Relaxed structures from a DFT study of Ti on Ni's site in Ni (Fm-3m)

They can include metastable forms and reference structures, such as a clean host or a free molecule. Learned potentials proposed many of the starting structures, and made any amorphous part.

A periodic cell (Ni107Ti, net moment 67.1 μB), relaxed in RPBE:
108
Lattice="0 -10.6589 0 -10.6589 0 0 0 0 -10.6589" pbc="T T T"
Ni -7.112 -8.882 -8.882
Ni -3.547 -8.882 -8.882
Ti 0 -8.882 -8.882
Ni -8.865 -7.088 -8.882
Ni -5.329 -7.106 -8.882
Ni -1.794 -7.088 -8.882
Ni -7.087 -5.31 -8.882
Ni -3.572 -5.31 -8.882
Ni 0 -5.335 -8.882
Ni -8.882 -3.553 -8.882
Ni -5.329 -3.553 -8.882
Ni -1.777 -3.553 -8.882
Ni -7.087 -1.796 -8.882
Ni -3.572 -1.796 -8.882
Ni 0 -1.771 -8.882
Ni -8.865 -0.018 -8.882
Ni -5.329 0 -8.882
Ni -1.794 -0.018 -8.882
Ni -8.865 -8.882 -7.088
Ni -5.329 -8.882 -7.106
Ni -1.794 -8.882 -7.088
Ni -7.103 -7.103 -7.103
Ni -3.556 -7.103 -7.103
Ni 0 -7.088 -7.088
Ni -8.88 -5.326 -7.103
Ni -5.329 -5.329 -7.101
Ni -1.779 -5.326 -7.103
Ni -7.106 -3.553 -7.101
Ni -3.553 -3.553 -7.101
Ni 0 -3.553 -7.106
Ni -8.88 -1.78 -7.103
Ni -5.329 -1.777 -7.101
Ni -1.779 -1.78 -7.103
Ni -7.103 -0.003 -7.103
Ni -3.556 -0.003 -7.103
Ni 0 -0.018 -7.088
Ni -7.087 -8.882 -5.31
Ni -3.572 -8.882 -5.31
Ni 0 -8.882 -5.335
Ni -8.88 -7.103 -5.326
Ni -5.329 -7.101 -5.329
Ni -1.779 -7.103 -5.326
Ni -7.105 -5.329 -5.329
Ni -3.554 -5.329 -5.329
Ni 0 -5.31 -5.31
Ni -8.878 -3.553 -5.329
Ni -5.329 -3.553 -5.328
Ni -1.781 -3.553 -5.329
Ni -7.105 -1.777 -5.329
Ni -3.554 -1.777 -5.329
Ni 0 -1.796 -5.31
Ni -8.88 -0.003 -5.326
Ni -5.329 -0.005 -5.329
Ni -1.779 -0.003 -5.326
Ni -8.882 -8.882 -3.553
Ni -5.329 -8.882 -3.553
Ni -1.777 -8.882 -3.553
Ni -7.106 -7.101 -3.553
Ni -3.553 -7.101 -3.553
Ni 0 -7.106 -3.553
Ni -8.878 -5.329 -3.553
Ni -5.329 -5.328 -3.553
Ni -1.781 -5.329 -3.553
Ni -7.104 -3.553 -3.553
Ni -3.555 -3.553 -3.553
Ni 0 -3.553 -3.553
Ni -8.878 -1.777 -3.553
Ni -5.329 -1.778 -3.553
Ni -1.781 -1.777 -3.553
Ni -7.106 -0.005 -3.553
Ni -3.553 -0.005 -3.553
Ni 0 0 -3.553
Ni -7.087 -8.882 -1.796
Ni -3.572 -8.882 -1.796
Ni 0 -8.882 -1.771
Ni -8.88 -7.103 -1.78
Ni -5.329 -7.101 -1.777
Ni -1.779 -7.103 -1.78
Ni -7.105 -5.329 -1.777
Ni -3.554 -5.329 -1.777
Ni 0 -5.31 -1.796
Ni -8.878 -3.553 -1.777
Ni -5.329 -3.553 -1.778
Ni -1.781 -3.553 -1.777
Ni -7.105 -1.777 -1.777
Ni -3.554 -1.777 -1.777
Ni 0 -1.796 -1.796
Ni -8.88 -0.003 -1.78
Ni -5.329 -0.005 -1.777
Ni -1.779 -0.003 -1.78
Ni -8.865 -8.882 -0.018
Ni -5.329 -8.882 0
Ni -1.794 -8.882 -0.018
Ni -7.103 -7.103 -0.003
Ni -3.556 -7.103 -0.003
Ni 0 -7.088 -0.018
Ni -8.88 -5.326 -0.003
Ni -5.329 -5.329 -0.005
Ni -1.779 -5.326 -0.003
Ni -7.106 -3.553 -0.005
Ni -3.553 -3.553 -0.005
Ni 0 -3.553 0
Ni -8.88 -1.78 -0.003
Ni -5.329 -1.777 -0.005
Ni -1.779 -1.78 -0.003
Ni -7.103 -0.003 -0.003
Ni -3.556 -0.003 -0.003
Ni 0 -0.018 -0.018

A periodic cell (Ni107Ti, net moment 63.4 μB), relaxed in PBEsol:
108
Lattice="0 -10.388 0 -10.388 0 0 0 0 -10.388" pbc="T T T"
Ni -6.931 -8.657 -8.657
Ni -3.457 -8.657 -8.657
Ti 0 -8.657 -8.657
Ni -8.638 -6.907 -8.657
Ni -5.194 -6.925 -8.657
Ni -1.75 -6.907 -8.657
Ni -6.908 -5.176 -8.657
Ni -3.48 -5.176 -8.657
Ni 0 -5.199 -8.657
Ni -8.656 -3.463 -8.657
Ni -5.194 -3.463 -8.657
Ni -1.732 -3.463 -8.657
Ni -6.908 -1.749 -8.657
Ni -3.48 -1.749 -8.657
Ni 0 -1.726 -8.657
Ni -8.638 -0.019 -8.657
Ni -5.194 0 -8.657
Ni -1.75 -0.019 -8.657
Ni -8.638 -8.657 -6.907
Ni -5.194 -8.657 -6.925
Ni -1.75 -8.657 -6.907
Ni -6.921 -6.923 -6.923
Ni -3.467 -6.923 -6.923
Ni 0 -6.907 -6.907
Ni -8.654 -5.19 -6.923
Ni -5.194 -5.193 -6.921
Ni -1.734 -5.19 -6.923
Ni -6.925 -3.463 -6.921
Ni -3.463 -3.463 -6.921
Ni 0 -3.463 -6.925
Ni -8.654 -1.735 -6.923
Ni -5.194 -1.732 -6.921
Ni -1.734 -1.735 -6.923
Ni -6.921 -0.003 -6.923
Ni -3.467 -0.003 -6.923
Ni 0 -0.019 -6.907
Ni -6.908 -8.657 -5.176
Ni -3.48 -8.657 -5.176
Ni 0 -8.657 -5.199
Ni -8.654 -6.923 -5.19
Ni -5.194 -6.921 -5.193
Ni -1.734 -6.923 -5.19
Ni -6.925 -5.193 -5.193
Ni -3.464 -5.193 -5.193
Ni 0 -5.176 -5.176
Ni -8.652 -3.463 -5.193
Ni -5.194 -3.463 -5.192
Ni -1.736 -3.463 -5.193
Ni -6.925 -1.732 -5.193
Ni -3.464 -1.732 -5.193
Ni 0 -1.749 -5.176
Ni -8.654 -0.003 -5.19
Ni -5.194 -0.005 -5.193
Ni -1.734 -0.003 -5.19
Ni -8.656 -8.657 -3.463
Ni -5.194 -8.657 -3.463
Ni -1.732 -8.657 -3.463
Ni -6.925 -6.921 -3.463
Ni -3.463 -6.921 -3.463
Ni 0 -6.925 -3.463
Ni -8.652 -5.193 -3.463
Ni -5.194 -5.192 -3.463
Ni -1.736 -5.193 -3.463
Ni -6.924 -3.463 -3.463
Ni -3.464 -3.463 -3.463
Ni 0 -3.463 -3.463
Ni -8.652 -1.732 -3.463
Ni -5.194 -1.733 -3.463
Ni -1.736 -1.732 -3.463
Ni -6.925 -0.005 -3.463
Ni -3.463 -0.005 -3.463
Ni 0 0 -3.463
Ni -6.908 -8.657 -1.749
Ni -3.48 -8.657 -1.749
Ni 0 -8.657 -1.726
Ni -8.654 -6.923 -1.735
Ni -5.194 -6.921 -1.732
Ni -1.734 -6.923 -1.735
Ni -6.925 -5.193 -1.732
Ni -3.464 -5.193 -1.732
Ni 0 -5.176 -1.749
Ni -8.652 -3.463 -1.732
Ni -5.194 -3.463 -1.733
Ni -1.736 -3.463 -1.732
Ni -6.925 -1.732 -1.732
Ni -3.464 -1.732 -1.732
Ni 0 -1.749 -1.749
Ni -8.654 -0.003 -1.735
Ni -5.194 -0.005 -1.732
Ni -1.734 -0.003 -1.735
Ni -8.638 -8.657 -0.019
Ni -5.194 -8.657 0
Ni -1.75 -8.657 -0.019
Ni -6.921 -6.923 -0.003
Ni -3.467 -6.923 -0.003
Ni 0 -6.907 -0.019
Ni -8.654 -5.19 -0.003
Ni -5.194 -5.193 -0.005
Ni -1.734 -5.19 -0.003
Ni -6.925 -3.463 -0.005
Ni -3.463 -3.463 -0.005
Ni 0 -3.463 0
Ni -8.654 -1.735 -0.003
Ni -5.194 -1.732 -0.005
Ni -1.734 -1.735 -0.003
Ni -6.921 -0.003 -0.003
Ni -3.467 -0.003 -0.003
Ni 0 -0.019 -0.019
